Relaxed structures: amorphous SiO2/HfO2 with an oxide layer of 75% Cs and 25% Rb

Each slab has the added oxide between SiO2 below and HfO2 above. Learned potentials melted, quenched and relaxed it. DFT then relaxed only its middle, for up to 12 steps.

A slab (Cs6Hf24O100Rb2Si24), relaxed in r2SCAN:
156
Lattice="10.5 0 0 0 10.5 0 0 0 30" pbc="T T F"
O 4.412 6.795 5.221
O 7.144 5.593 5.322
O 6.762 8.245 5.36
O 9.366 8.758 5.369
O 7.743 0.365 5.555
O 1.712 7.989 5.551
Si 6.051 6.814 5.736
O 9.973 4.476 5.803
O 1.966 5.513 5.757
Si 2.872 6.86 5.941
Si 7.913 9.271 5.949
O 7.751 3.126 6.1
Si 8.308 4.665 6.126
O 5.55 1.588 6.23
Si 0.274 8.526 6.189
Si 7.18 1.645 6.43
Si 0.908 4.649 6.663
O 0.64 10.018 6.68
O 3.124 0.401 6.781
O 1.903 3.441 7.186
Si 4.538 0.977 7.348
O 5.881 6.712 7.348
O 10.245 7.582 7.388
O 8.402 5.485 7.523
O 3.268 7.054 7.519
O 7.734 9.245 7.598
Si 1.796 0.036 7.651
O 4.245 4.676 7.723
O 7.498 1.3 8.008
O 0.429 5.288 8.095
Si 4.544 6.226 8.106
Si 3.195 3.532 8.198
Si 9.655 6.299 8.174
O 5.365 10.351 8.199
O 4.045 2.17 8.306
O 1.057 1.199 8.546
Si 6.973 10.341 8.557
O 2.264 9.379 8.697
O 9.015 6.916 9.475
O 4.872 6.597 9.632
O 2.83 3.846 9.793
Si 0.495 0.777 10.039
O 9.648 10.411 9.969
O 7.134 10.071 10.101
Si 2.273 9.005 10.258
O 1.228 7.823 10.622
O 3.75 8.91 10.815
O 1.646 10.399 10.834
Si 8.564 6.95 11.007
Si 5.474 6.259 11.108
Si 8.456 10.074 11.109
O 7.129 6.154 11.153
O 0.495 1.817 11.29
Si 3.096 4.452 11.31
O 4.699 4.851 11.387
Cs 5.522 1.702 11.481
O 1.976 5.595 11.544
O 8.548 8.471 11.538
O 9.823 6.126 11.68
Si 0.866 6.739 11.796
O 8.367 0.647 12.232
O 5.052 7.279 12.254
Si 4.347 8.779 12.366
Si 1.264 0.919 12.555
O 2.987 3.565 12.636
Rb 9.218 3.333 12.733
O 2.889 1.073 12.806
O 5.361 9.862 12.804
O 0.705 10.021 13.145
O 0.837 7.382 13.254
O 3.037 8.623 13.308
O 1.005 2.142 13.731
Si 2.654 2.425 13.77
Si 1.515 8.756 13.901
Cs 7.257 9.148 14.689
O 3.404 2.574 15.135
O 1.429 8.835 15.441
Cs 6.754 3.068 15.809
Cs 9.922 0.851 16.095
Cs 3.46 6.294 16.171
Rb 3.917 9.896 16.256
O 6.101 7.699 16.716
O 6.801 0.483 16.892
Cs 9.753 7.673 16.94
O 1.646 4.145 17.14
O 1.958 1.065 17.344
Hf 3.064 2.783 17.316
O 4.791 3.932 17.396
O 4.487 1.763 18.624
Hf 6.119 7.582 18.598
Hf 6.297 0.751 18.717
O 7.127 2.666 18.743
O 9.862 5.677 18.683
O 7.235 5.824 18.736
O 10.331 9.806 18.704
O 10.05 2.42 18.791
O 5.159 9.456 18.821
O 4.691 6.12 18.855
Hf 0.683 4.252 18.976
Hf 0.967 0.886 19.148
Hf 5.978 4.337 19.104
O 2.175 2.748 19.317
O 7.886 8.096 19.547
O 2.666 8 19.894
O 7.834 0.534 20.046
O 1.985 5.246 19.988
Hf 8.662 2.521 20.341
Hf 8.756 5.993 20.273
Hf 9.194 9.425 20.333
O 2.521 0.432 20.362
Hf 3.496 6.29 20.436
Hf 3.91 9.404 20.437
Hf 3.714 2.178 20.47
O 7.562 4.247 20.634
O 4.711 4.061 20.706
O 10.096 4.13 20.818
O 5.077 0.715 20.907
O 10.255 0.777 20.894
O 10.019 7.629 20.905
O 5.076 7.739 20.93
O 3.759 2.442 22.53
O 9.013 2.441 22.506
O 3.758 5.941 22.529
O 9.012 5.939 22.506
O 3.758 9.441 22.53
O 9.012 9.44 22.506
O 1.041 2.434 22.715
O 6.286 2.443 22.714
O 1.04 5.936 22.713
O 6.285 5.941 22.714
O 1.041 9.436 22.716
O 6.284 9.442 22.716
Hf 5.171 0.692 23.011
Hf 10.427 0.685 22.994
Hf 5.171 4.191 23.012
Hf 10.427 4.185 22.991
Hf 5.171 7.69 23.012
Hf 10.426 7.686 22.991
Hf 2.506 2.435 24.113
Hf 7.763 2.44 24.094
Hf 2.505 5.935 24.111
Hf 7.763 5.939 24.093
Hf 2.507 9.435 24.113
Hf 7.762 9.44 24.094
O 1.358 0.685 24.534
O 3.801 0.689 24.486
O 6.615 0.693 24.529
O 9.054 0.69 24.462
O 1.359 4.185 24.529
O 3.802 4.189 24.487
O 6.617 4.192 24.53
O 9.057 4.187 24.462
O 1.358 7.685 24.529
O 3.802 7.687 24.486
O 6.616 7.69 24.528
O 9.056 7.691 24.461

A slab (Cs6Hf24O100Rb2Si24), relaxed in r2SCAN:
156
Lattice="10.5 0 0 0 10.5 0 0 0 30" pbc="T T F"
O 4.008 6.889 5.193
O 0.987 2.714 5.331
O 1.86 5.415 5.319
O 1.375 8.033 5.377
O 0.278 0.039 5.523
O 5.607 4.732 5.563
O 6.736 7.254 5.578
O 9.162 8.438 5.731
Si 2.464 6.873 5.79
O 5.872 1.86 5.914
Si 5.41 6.345 5.887
Si 0.933 4.253 5.952
Si 0.179 8.973 6.03
O 9.908 4.815 6.058
Si 1.073 1.298 6.183
O 6.916 9.828 6.176
O 2.594 0.757 6.404
Si 6.163 3.413 6.38
O 7.766 3.491 6.399
Si 7.649 8.38 6.369
Si 6.219 0.589 6.911
Si 8.824 4.387 7.199
O 2.664 7.051 7.41
O 1.383 4.031 7.482
O 5.21 6.527 7.486
O 4.829 0.07 7.607
O 0.377 8.959 7.628
O 0.527 1.597 7.712
Si 3.307 0.58 7.859
O 5.564 3.476 7.881
O 8.032 5.595 7.878
O 7.292 1.156 8.023
O 7.77 8.082 7.979
Si 3.836 6.4 8.337
O 9.531 3.603 8.439
O 3.392 2.081 8.481
Si 0.557 3.048 8.461
O 3.46 4.846 8.459
Si 4.21 3.451 8.745
O 2.446 10.055 8.821
Si 8.102 6.834 8.911
Si 1.118 9.164 9.084
Si 7.59 0.496 9.506
O 9.54 6.592 9.569
O 8.773 9.916 9.648
O 1.356 7.639 9.659
O 4.025 7.119 9.752
O 1.167 3.13 9.931
O 7.081 7.168 10.131
O 6.329 10.028 10.065
O 4.467 3.427 10.349
O 0.489 9.944 10.349
O 8.044 1.782 10.418
Si 0.239 6.95 10.597
Si 6.729 8.607 10.892
Si 9.501 9.589 11.144
Si 0.91 3.877 11.34
O 0.626 5.491 11.272
Si 4.053 7.22 11.393
O 10.134 8.032 11.647
O 5.415 8.136 11.725
Rb 4.006 0.175 11.808
Si 8.835 1.931 11.849
Si 4.026 4.058 11.774
O 7.963 9.025 11.833
O 4.311 5.643 11.883
O 10.08 3.101 11.954
O 9.531 0.48 12.138
O 2.392 3.73 12.089
O 2.882 7.88 12.183
O 4.955 3.311 12.845
O 7.68 2.461 12.851
Cs 8.165 5.73 13.153
Si 6.218 2.602 13.729
O 5.659 1.2 14.167
Cs 1.004 8.741 14.257
Rb 2.638 2.182 14.805
O 6.655 3.737 14.784
Cs 3.758 6.167 15.098
Cs 8.871 1.403 15.834
O 0.826 0.348 15.986
O 8.75 4.699 16.419
O 0.937 6.805 16.398
O 4.694 3.945 16.631
O 1.645 4.015 16.686
Cs 5.201 0.181 16.898
Hf 6.746 4.096 16.855
Hf 0.098 5.139 16.997
O 2.816 8.984 17.246
O 2.819 1.72 17.475
Hf 1.463 0.334 17.759
O 7.056 2.508 17.875
Hf 3.285 3.627 17.948
Hf 1.934 7.508 18.081
O 6.373 5.435 18.27
O 3.244 5.839 18.409
O 0.122 1.629 18.636
O 0.305 5.798 18.815
O 0.686 9.026 18.798
O 4.715 2.358 18.997
Hf 6.59 2.377 19.906
Cs 7.107 9.122 19.879
O 2.604 0.222 20.056
O 8.075 1.135 20.112
O 2.921 3.814 20.092
O 8.087 3.883 20.172
Hf 6.687 5.456 20.182
O 8.186 6.664 20.238
O 2.565 7.588 20.166
Hf 9.781 2.031 20.365
Hf 3.474 5.839 20.466
Hf 3.64 1.832 20.593
Hf 9.828 5.691 20.566
O 5.217 6.765 20.749
Hf 1.345 9.213 20.659
O 5.375 0.883 20.961
O 5.519 3.905 21.017
O 0.163 0.345 21.097
O 0.088 3.843 21.052
O 0.206 7.412 21.111
O 3.977 2.129 22.686
O 9.228 2.132 22.674
O 3.977 5.628 22.686
O 9.231 5.634 22.672
O 3.973 9.136 22.686
O 9.227 9.143 22.672
O 1.259 2.133 22.877
O 6.505 2.13 22.88
O 1.26 5.63 22.874
O 6.505 5.633 22.872
O 1.257 9.135 22.879
O 6.503 9.133 22.873
Hf 0.143 0.385 23.159
Hf 5.389 0.382 23.169
Hf 0.145 3.881 23.157
Hf 5.392 3.881 23.166
Hf 0.146 7.382 23.155
Hf 5.391 7.382 23.167
Hf 2.729 2.13 24.272
Hf 7.983 2.131 24.262
Hf 2.728 5.628 24.27
Hf 7.982 5.633 24.256
Hf 2.727 9.132 24.273
Hf 7.98 9.133 24.258
O 4.025 0.381 24.647
O 9.276 0.385 24.635
O 4.025 3.878 24.642
O 9.276 3.884 24.628
O 4.026 7.38 24.642
O 9.278 7.385 24.625
O 1.581 0.383 24.693
O 6.835 0.38 24.691
O 1.581 3.882 24.693
O 6.836 3.886 24.688
O 1.584 7.379 24.688
O 6.837 7.384 24.686

A slab (Cs6Hf24O100Rb2Si24), relaxed in r2SCAN:
156
Lattice="10.5 0 0 0 10.5 0 0 0 30" pbc="T T F"
O 7.545 0.778 5.09
O 10.329 0.141 5.206
O 1.851 8.677 5.318
O 4.796 1.503 5.434
O 2.401 5.958 5.536
O 2.276 0.732 5.584
O 6.737 3.185 5.602
Si 8.825 0.057 5.819
Si 6.364 1.635 5.847
O 4.416 7.71 5.819
O 8.548 8.969 5.814
Si 1.202 10.078 5.912
O 6.147 5.694 6.014
Si 2.773 7.508 5.972
O 2.776 3.269 6.094
Si 3.366 1.736 6.201
Si 2.027 4.667 6.504
O 0.393 4.509 6.55
Si 6.69 4.343 6.715
O 9.346 6.672 6.755
Si 5.548 6.995 6.776
Si 8.456 7.984 7.08
O 8.212 4.478 7.257
O 6.854 7.806 7.288
O 8.913 0.657 7.351
O 6.475 1.238 7.43
Si 9.656 5.201 7.366
O 0.888 9.844 7.502
O 2.497 7.604 7.571
O 3.584 1.217 7.717
O 5.593 3.934 7.857
O 2.55 5.073 7.992
O 4.798 6.534 8.136
Si 7.773 1.135 8.413
O 9.142 8.653 8.384
Si 3.217 6.475 8.482
Si 0.05 9.358 8.804
O 10.115 5.268 8.913
O 8.274 2.515 9.051
Si 3.767 0.954 9.295
Si 5.292 3.629 9.457
O 7.424 0.11 9.599
O 10.293 0.284 9.642
O 4.471 10.033 9.646
O 4.838 2.101 9.755
O 1.166 8.907 9.922
O 2.749 6.642 10.021
O 4.069 4.458 10.093
O 2.374 0.91 10.158
O 6.624 4.001 10.342
Si 7.991 3.113 10.524
Si 10.428 5.061 10.509
Si 1.102 10.458 10.601
O 1.461 4.501 10.81
Si 2.913 5.218 10.906
O 9.25 4.008 10.995
O 4.854 7.757 11.004
Si 4.814 9.398 11.099
Si 7.495 0.284 11.214
O 10.265 6.431 11.323
O 7.665 1.88 11.528
Si 3.322 7.599 11.842
O 6.08 10.159 11.752
O 8.643 9.918 11.879
O 3.562 9.272 12.143
O 0.72 10.493 12.147
O 3.542 5.932 12.217
Cs 7.405 6.665 12.296
O 1.805 7.666 12.341
Si 0.411 6.983 12.827
Si 9.889 9.917 12.994
O 9.997 8.293 13.172
O 0.439 5.872 13.898
O 9.602 0.255 14.271
Cs 9.774 3.024 15.283
Cs 6.329 7.944 15.77
O 6.046 5.231 16.031
Cs 5.766 1.817 16.417
Cs 3.073 5.453 16.517
Rb 2.441 0.141 16.933
Cs 9.213 10.101 17.058
O 4.137 8.399 17.286
O 0.869 2.367 17.439
O 7.779 3.329 17.667
Hf 6.545 4.977 17.839
Rb 10.29 5.543 17.839
O 7.879 6.591 17.961
O 4.814 3.822 18.163
O 9.739 8.247 19.148
O 6.266 9.149 19.109
O 5.651 6.531 19.221
Hf 4.286 8.184 19.173
O 9.595 1.15 19.343
O 2.581 6.773 19.32
O 2.404 9.35 19.333
O 2.817 1.477 19.366
O 6.053 1.566 19.428
Hf 0.842 2.541 19.366
Hf 8.123 2.748 19.604
Hf 7.72 7.821 19.574
O 9.788 3.771 19.731
Hf 4.292 2.836 19.796
O 2.223 3.99 19.795
O 6.878 4.224 20.037
Hf 1.011 8.045 19.99
Hf 6.156 0.14 20.84
O 4.417 9.57 20.819
O 7.971 9.544 20.895
Hf 2.671 0.198 20.952
Hf 2.685 5.548 20.985
Hf 9.612 0.158 21.082
Hf 5.936 5.634 21.066
O 4.374 4.295 21.164
O 0.905 1.541 21.321
O 7.581 6.851 21.291
O 0.809 9.504 21.295
O 7.917 1.592 21.404
O 1.008 6.682 21.415
O 4.272 6.854 21.435
O 4.355 1.506 21.47
O 2.593 0.383 23.097
O 6.102 0.382 23.097
O 9.612 0.384 23.097
O 2.6 5.632 23.105
O 6.101 5.632 23.102
O 9.603 5.634 23.1
O 2.6 2.911 23.292
O 6.101 2.907 23.293
O 9.603 2.91 23.289
O 2.598 8.158 23.294
O 6.099 8.157 23.294
O 9.601 8.16 23.289
Hf 0.851 1.791 23.583
Hf 4.348 1.796 23.581
Hf 7.854 1.795 23.579
Hf 0.848 7.041 23.585
Hf 4.348 7.043 23.587
Hf 7.851 7.044 23.584
Hf 2.6 4.377 24.687
Hf 6.101 4.379 24.684
Hf 9.603 4.377 24.683
Hf 2.597 9.63 24.682
Hf 6.1 9.629 24.681
Hf 9.602 9.629 24.68
O 4.347 0.423 25.049
O 7.853 0.422 25.049
O 0.851 0.421 25.06
O 0.851 3.226 25.11
O 4.35 3.23 25.108
O 7.852 3.23 25.107
O 0.846 5.669 25.059
O 4.351 5.672 25.06
O 7.852 5.671 25.055
O 0.848 8.478 25.11
O 4.349 8.483 25.109
O 7.851 8.482 25.108

A slab (Cs6Hf24O100Rb2Si24), relaxed in r2SCAN:
156
Lattice="10.5 0 0 0 10.5 0 0 0 30" pbc="T T F"
O 3.939 5.173 5.194
O 6.318 6.711 5.171
O 1.421 1.264 5.425
O 8.316 8.392 5.35
O 9.181 1.003 5.492
O 1.202 4.577 5.49
O 3.978 0.631 5.626
O 0.269 9.429 5.626
O 8.992 4.563 5.688
O 10.44 6.802 5.698
O 5.67 9.144 5.658
O 6.534 1.057 5.85
Si 5.37 5.598 5.863
Si 6.825 8.054 5.933
Si 0.126 0.5 6.009
O 6.305 4.277 6.019
Si 2.709 4.539 6.082
Si 9.786 8.22 6.056
Si 10.389 5.257 6.17
Si 5.329 0.082 6.301
Si 2.78 1.459 6.294
O 3.137 3.019 6.379
Si 7.97 1.132 6.573
Si 7.769 4.099 6.678
O 8.038 2.604 7.208
O 4.993 6.322 7.264
O 2.613 5.385 7.466
O 0.086 0.824 7.621
O 7.034 8.044 7.562
O 9.595 8.329 7.672
O 8.042 10.459 7.685
O 2.591 0.856 7.795
O 10.423 5.112 7.805
O 5.168 0.045 7.923
O 7.86 4.992 8.028
Si 3.793 6.082 8.307
Si 8.206 8.943 8.25
Si 1.27 0.757 8.722
Si 9.235 4.966 8.897
O 3.241 7.411 9.03
Si 4.983 0.13 9.532
O 4.386 5.109 9.483
O 1.136 9.861 9.523
O 1.413 1.934 9.845
O 8.231 9.007 9.845
O 9.443 3.707 9.861
O 9.14 6.268 9.89
O 6.375 0.731 10.08
O 3.806 1.073 10.084
O 4.652 9.189 10.258
Si 3.607 7.978 10.507
O 6.629 6.043 10.64
Si 5.134 5.502 10.873
Si 2.551 1.59 10.974
Si 1.186 9.588 11.121
Si 8.143 6.198 11.179
O 2.231 8.348 11.31
O 4.275 6.804 11.422
Si 8.589 9.088 11.418
Si 6.945 1.163 11.537
O 7.99 2.353 11.48
Si 9.22 3.432 11.482
O 10.196 9.308 11.675
O 1.901 0.356 11.854
O 5.17 4.282 11.899
O 3.15 2.683 11.97
O 8.576 4.904 12.05
O 8.257 7.602 12.021
O 7.696 10.279 12.085
O 10.47 3.025 12.305
O 5.662 1.672 12.413
Si 4.629 2.953 12.722
Cs 1.499 5.217 13.063
Cs 5.014 9.597 14.095
O 4.404 3.196 14.237
Rb 1.352 1.812 14.704
Cs 8.004 5.348 15.405
O 0.883 4.418 15.801
O 7.039 9.797 16.124
Cs 3.777 5.228 16.254
Cs 0.296 8.065 16.371
Cs 6.048 1.967 16.516
O 4.289 9.212 16.64
O 1.731 0.099 16.753
O 8.852 3.506 17.268
Hf 6.136 8.787 17.473
Hf 0.372 4.062 17.618
O 7.315 7.14 17.586
Rb 9.038 0.241 17.925
Hf 2.968 10.067 18.088
O 4.214 1.187 18.636
O 1.772 5.252 18.607
O 1.863 8.327 18.632
O 0.079 2.384 18.787
O 9.775 5.238 18.931
O 4.541 5.524 18.864
O 4.409 8.384 18.98
O 9.654 8.356 18.962
O 6.708 9.618 19.194
Hf 8.492 3.318 19.273
Hf 8.399 6.8 19.349
O 7.043 1.998 19.439
Hf 3.043 6.827 19.365
O 7.303 4.849 19.542
O 1.762 0.042 19.913
Hf 5.258 1.628 20.251
Hf 0.492 8.754 20.38
Hf 5.6 5.279 20.495
Hf 0.764 1.672 20.585
Hf 0.642 5.111 20.613
O 6.855 7.083 20.575
Hf 5.592 8.678 20.568
O 1.703 3.429 20.789
O 1.673 6.883 20.802
O 4.754 3.441 20.918
O 9.584 3.428 20.994
O 9.649 6.842 21.031
O 4.345 6.912 21.049
O 9.93 10.463 20.977
O 4.614 10.407 21.066
O 0.399 1.667 22.664
O 5.65 1.668 22.666
O 0.4 5.177 22.662
O 5.65 5.173 22.666
O 0.401 8.674 22.663
O 5.65 8.674 22.666
O 3.122 1.677 22.86
O 8.372 1.678 22.86
O 3.123 5.177 22.861
O 8.371 5.177 22.858
O 3.122 8.676 22.859
O 8.374 8.675 22.859
Hf 9.485 3.428 23.149
Hf 4.237 6.928 23.15
Hf 9.488 6.927 23.147
Hf 4.238 10.427 23.149
Hf 9.488 10.427 23.147
Hf 4.237 3.427 23.153
Hf 1.652 1.674 24.249
Hf 1.651 5.176 24.248
Hf 1.652 8.675 24.248
Hf 6.904 8.675 24.25
Hf 6.902 1.674 24.25
Hf 6.902 5.176 24.251
O 0.359 3.428 24.618
O 5.609 3.426 24.624
O 0.358 6.928 24.62
O 5.609 6.93 24.622
O 0.358 10.426 24.62
O 5.61 10.427 24.622
O 2.8 3.426 24.676
O 8.05 3.428 24.676
O 2.8 6.926 24.674
O 8.051 6.924 24.674
O 2.799 10.426 24.673
O 8.05 10.426 24.673

A slab (Cs6Hf24O100Rb2Si24), relaxed in r2SCAN:
156
Lattice="10.5 0 0 0 10.5 0 0 0 30" pbc="T T F"
O 1.486 5.811 5.059
O 2.027 2.975 5.315
O 1.448 0.438 5.353
O 0.643 8.482 5.416
O 9.312 0.175 5.734
O 3.98 1.221 5.731
O 10.128 4.132 5.812
Si 1.259 4.335 5.773
O 6.756 0.891 5.896
Si 2.407 1.551 6.049
Si 1.515 7.2 5.969
O 5.111 9.277 5.977
Si 0.287 9.986 5.975
O 3.102 7.544 6.182
Si 5.26 0.381 6.301
Si 8.188 0.898 6.708
Si 4.492 8.036 6.86
O 8.543 2.497 7.035
O 7.865 5.227 6.989
Si 9.067 4.085 7.068
O 5.612 6.841 7.056
O 1.867 4.511 7.276
O 0.76 6.857 7.375
O 0.387 9.993 7.598
O 2.063 1.444 7.679
O 5.217 0.581 7.902
Si 6.961 6.324 7.854
O 8.077 10.421 8.053
Si 0.943 5.465 8.196
O 10.018 4.666 8.319
O 7.754 7.709 8.287
O 4.125 8.691 8.317
Si 0.948 0.635 8.6
O 10.454 1.89 9.007
Si 7.781 9.166 9.029
Si 4.861 9.972 9.01
O 6.626 5.347 9.166
O 1.534 5.841 9.625
O 8.129 3.023 9.701
O 6.278 9.413 9.654
O 0.983 10.294 9.985
O 3.87 0.139 10.06
O 8.963 9.115 10.146
Si 9.524 2.374 10.263
Si 7.205 4.253 10.296
Si 10.101 10.046 10.857
O 9.364 0.976 11.13
O 6.005 3.551 11.114
Si 1.523 6.059 11.236
O 10.12 3.449 11.307
O 8.125 5.163 11.269
Cs 4.987 6.875 11.257
Si 3.566 0.833 11.508
O 2.72 2.218 11.455
O 2.047 7.596 11.529
O 2.56 4.952 11.777
O 0.05 5.964 11.865
O 5.011 1.202 12.142
Si 9.471 4.747 12.148
O 0.192 9.389 12.21
O 2.766 10.144 12.288
Si 5.647 2.705 12.542
Si 1.749 8.895 12.496
Si 2.759 3.5 12.573
O 4.339 3.57 13.053
O 6.78 2.543 13.6
O 9.185 4.543 13.663
O 1.768 3.299 13.751
O 4.381 7.734 13.755
Rb 10.116 1.859 13.94
O 1.805 8.477 14.048
Cs 6.372 5.658 14.755
Si 3.198 7.883 14.791
Cs 6.203 9.991 14.905
Rb 10.456 6.392 15.145
O 2.671 6.576 15.636
O 3.625 8.833 16.073
Cs 3.167 3.321 16.327
O 8.458 8.174 16.399
Cs 8.418 3.232 16.631
O 0.378 2.254 17.286
O 4.865 5.926 17.396
Hf 3.515 7.288 17.432
Cs 0.548 9.743 17.409
O 7.534 5.925 17.588
Si 8.261 7.358 17.735
O 9.647 7.17 18.673
O 4.525 8.293 18.843
O 2.087 7.288 18.851
Hf 6.012 5.519 19.032
O 7.323 8.066 18.953
O 2.028 0.965 19.107
Hf 0.836 2.59 19.106
O 4.779 3.848 19.06
O 2.042 4.328 19.099
O 9.987 4.365 19.118
O 4.768 0.702 19.162
O 7.31 0.667 19.216
O 7.251 3.843 19.155
Hf 0.682 5.918 19.573
Hf 5.911 9.561 19.606
Hf 5.939 2.301 19.742
O 9.744 2.186 20.345
O 4.512 6.023 20.424
O 9.7 9.424 20.399
Hf 3.204 0.692 20.648
Hf 3.401 4.188 20.649
Hf 8.63 4.187 20.62
Hf 8.659 7.733 20.644
Hf 8.669 0.564 20.723
Hf 3.316 7.818 20.658
O 7.297 5.899 20.818
O 9.832 6.054 21.047
O 4.522 2.416 21.108
O 2.011 2.549 21.128
O 2.041 5.984 21.147
O 2.087 9.399 21.108
O 4.597 9.43 21.072
O 7.332 2.437 21.219
O 7.254 9.371 21.178
O 3.181 0.693 22.791
O 8.428 0.703 22.779
O 3.185 4.196 22.788
O 8.43 4.2 22.782
O 3.186 7.688 22.794
O 8.433 7.697 22.783
O 0.655 0.688 22.975
O 5.901 0.703 22.983
O 0.655 4.188 22.977
O 5.903 4.205 22.988
O 0.659 7.687 22.982
O 5.903 7.7 22.986
Hf 1.771 2.44 23.268
Hf 7.017 2.453 23.267
Hf 1.773 5.936 23.272
Hf 7.019 5.952 23.272
Hf 1.771 9.439 23.273
Hf 7.016 9.452 23.266
Hf 4.433 0.698 24.376
Hf 9.681 0.691 24.363
Hf 4.432 4.198 24.378
Hf 9.683 4.188 24.366
Hf 4.434 7.695 24.381
Hf 9.684 7.689 24.367
O 3.138 2.448 24.745
O 8.389 2.448 24.739
O 8.387 5.946 24.745
O 8.386 9.452 24.737
O 0.331 2.437 24.79
O 5.581 2.449 24.798
O 0.328 5.936 24.791
O 3.135 5.94 24.753
O 5.581 5.952 24.804
O 0.326 9.438 24.79
O 3.135 9.445 24.752
O 5.578 9.449 24.795

A slab (Cs6Hf24O100Rb2Si24), relaxed in r2SCAN:
156
Lattice="10.5 0 0 0 10.5 0 0 0 30" pbc="T T F"
O 1.109 0.936 5.138
O 3.78 10.468 5.059
O 9.047 0.356 5.348
O 6.567 9.819 5.318
O 8.426 7.992 5.476
Si 2.573 0.771 5.818
Si 8.095 9.594 5.85
Si 10.237 1.318 5.973
O 10.096 2.97 5.983
O 6.473 6.124 5.974
Si 5.128 10.182 5.983
O 3.135 2.263 6.157
O 8.878 5.301 6.222
Si 7.968 6.648 6.332
O 5.051 3.951 6.502
O 5.435 1.147 6.665
Si 9.962 4.317 6.945
O 4.681 8.892 6.868
Si 4.541 2.48 6.953
Si 5.628 5.337 7.125
O 0.673 5.413 7.224
O 2.347 10.496 7.254
O 10.433 0.871 7.527
O 8.275 9.634 7.463
O 2.32 7.533 7.643
O 4.578 6.407 7.733
O 7.896 7.128 7.901
Si 3.906 7.888 7.882
Si 0.96 6.769 8.118
O 10.276 7.886 8.106
O 6.603 4.826 8.324
Si 1.273 0.52 8.358
O 9.624 3.639 8.392
Si 8.754 8.41 8.414
O 4.354 2.448 8.559
O 1.857 1.869 9.043
O 2.782 4.381 9.323
O 4.081 8.537 9.36
Si 3.086 2.803 9.53
O 1.063 9.907 9.507
O 7.392 2.902 9.603
O 1.058 6.294 9.682
Si 8.915 3.315 9.818
Si 6.918 4.734 9.935
O 8.43 8.925 9.882
Cs 6.094 0.563 10.076
O 6.644 6.447 10.309
O 8.541 4.802 10.445
Si 2.197 5.421 10.424
O 9.764 2.305 10.773
O 3.311 6.506 10.908
Si 3.76 8.044 10.873
O 5.797 4.218 11.012
O 3.37 2.541 11.105
Si 1.12 9.624 11.111
Si 8.853 9.03 11.444
O 10.42 8.579 11.53
O 2.595 9.015 11.49
O 1.728 4.532 11.699
Si 6.452 7.145 11.719
O 5.142 8.195 11.735
O 8.75 0.08 11.904
O 0.828 0.494 11.9
Si 9.891 1.335 12.113
O 7.753 8.08 12.199
Si 2.826 3.463 12.416
Si 5.644 4.446 12.618
O 4.022 4.506 12.847
O 6.179 6.047 12.896
Cs 9.605 5.29 13.161
O 9.788 2.013 13.515
O 2.365 2.589 13.614
O 6.342 3.415 13.552
Cs 4.625 0.803 14.088
Rb 3.565 6.982 14.534
O 0.981 7.258 14.561
Cs 1.247 10.458 14.983
Cs 6.903 7.999 15.36
Cs 7.814 2.322 15.596
Rb 0.813 3.411 15.768
O 4.076 9.351 16.041
Hf 0.267 7.257 16.309
O 9.535 8.921 16.288
O 9.594 5.696 16.369
O 1.941 6.849 17.549
O 7.385 6.942 17.808
O 0.271 0.345 17.911
O 2.802 0.697 17.946
Hf 4.039 9.532 17.944
O 5.351 0.731 17.997
O 2.446 3.934 17.963
O 4.954 4.075 18.065
O 4.695 7.448 18.083
O 10.078 3.532 18.186
O 7.788 3.77 18.187
Hf 9.305 9.554 18.192
O 8.338 1.037 18.257
Hf 8.84 5.647 18.324
Hf 3.615 5.708 18.417
O 9.997 7.52 18.368
Hf 3.779 2.348 18.515
Si 8.865 2.506 18.937
O 7.553 9.244 19.25
O 2.365 9.049 19.258
Hf 6.315 7.465 19.44
Hf 1.35 0.381 19.523
Hf 6.576 0.533 19.585
Hf 1.069 3.911 19.558
Hf 6.355 4.065 19.627
Hf 1.121 7.437 19.554
O 2.296 2.252 19.893
O 10.265 5.593 19.932
O 2.292 5.727 19.884
O 7.501 5.732 19.939
O 5.152 9.342 19.926
O 10.164 2.143 20.04
O 4.969 5.753 20.011
O 10.394 9.33 20.022
O 5.052 2.282 20.057
O 7.609 2.376 20.1
O 0.937 0.486 21.682
O 6.191 0.486 21.686
O 0.935 3.989 21.682
O 6.188 3.99 21.688
O 0.938 7.485 21.68
O 6.187 7.491 21.688
O 3.66 0.494 21.884
O 8.912 0.49 21.876
O 3.662 3.992 21.884
O 8.908 3.99 21.875
O 3.661 7.493 21.882
O 8.91 7.493 21.875
Hf 4.776 2.242 22.175
Hf 10.025 2.242 22.164
Hf 4.777 5.744 22.173
Hf 10.025 5.741 22.162
Hf 4.774 9.244 22.174
Hf 10.027 9.241 22.163
Hf 2.187 0.49 23.27
Hf 7.444 0.488 23.27
Hf 2.189 3.991 23.268
Hf 7.442 3.989 23.27
Hf 2.188 7.489 23.268
Hf 7.444 7.491 23.269
O 0.896 2.241 23.637
O 6.15 2.24 23.645
O 0.895 5.742 23.636
O 6.149 5.744 23.645
O 0.895 9.241 23.637
O 6.148 9.246 23.644
O 3.336 2.242 23.699
O 8.591 2.24 23.691
O 3.337 5.741 23.696
O 8.589 5.741 23.688
O 3.334 9.241 23.697
O 8.592 9.239 23.693
